Relaxed crystal structures

SrZn2OTe2 (R3m), relaxed in r2SCAN:
{"group": "R3m", "cell": {"a": 4.215, "c": 29.428}, "sites": [["Sr", "3a", 0, 0, 0.2446], ["Zn", "3a", 0, 0, 0.0359], ["Zn", "3a", 0, 0, 0.8273], ["Te", "3a", 0, 0, 0.6681], ["Te", "3a", 0, 0, 0.1256], ["O", "3a", 0, 0, 0.892]]}

SrCaZn2O2Te2 (P3m1), relaxed in r2SCAN:
{"group": "P3m1", "cell": {"a": 4.116, "c": 12.243}, "sites": [["Sr", "1b", "1/3", "2/3", 0.3046], ["Ca", "1c", "2/3", "1/3", 0.8048], ["Zn", "1a", 0, 0, 0.1017], ["Zn", "1a", 0, 0, 0.613], ["Te", "1b", "1/3", "2/3", 0.0094], ["Te", "1c", "2/3", "1/3", 0.5213], ["O", "1a", 0, 0, 0.257], ["O", "1a", 0, 0, 0.7679]]}

SrZnOTe (P3m1), relaxed in r2SCAN:
{"group": "P3m1", "cell": {"a": 4.173, "c": 6.21}, "sites": [["Sr", "1c", "2/3", "1/3", 0.5865], ["Zn", "1a", 0, 0, 0.1855], ["Te", "1b", "1/3", "2/3", 0.0086], ["O", "1a", 0, 0, 0.4912]]}

SrMg3Te4 (P3m1), relaxed in r2SCAN:
{"group": "P3m1", "cell": {"a": 4.62, "c": 15.269}, "sites": [["Sr", "1c", "2/3", "1/3", 0.8527], ["Mg", "1a", 0, 0, 0.0818], ["Mg", "1b", "1/3", "2/3", 0.3242], ["Mg", "1a", 0, 0, 0.5667], ["Te", "1b", "1/3", "2/3", 0.0106], ["Te", "1a", 0, 0, 0.2613], ["Te", "1b", "1/3", "2/3", 0.5044], ["Te", "1a", 0, 0, 0.7455]]}

SrMgOTe (P63mc), relaxed in r2SCAN:
{"group": "P6_3mc", "cell": {"a": 4.201, "c": 13.012}, "sites": [["Sr", "2b", "1/3", "2/3", 0.7858], ["Mg", "2b", "1/3", "2/3", 0.0823], ["Te", "2a", 0, 0, -0.0199], ["O", "2b", "1/3", "2/3", 0.228]]}

SrMgOTe (P3m1), relaxed in r2SCAN:
{"group": "P3m1", "cell": {"a": 4.219, "c": 6.429}, "sites": [["Sr", "1c", "2/3", "1/3", 0.5865], ["Mg", "1a", 0, 0, 0.1758], ["Te", "1b", "1/3", "2/3", -0.0253], ["O", "1a", 0, 0, 0.4705]]}
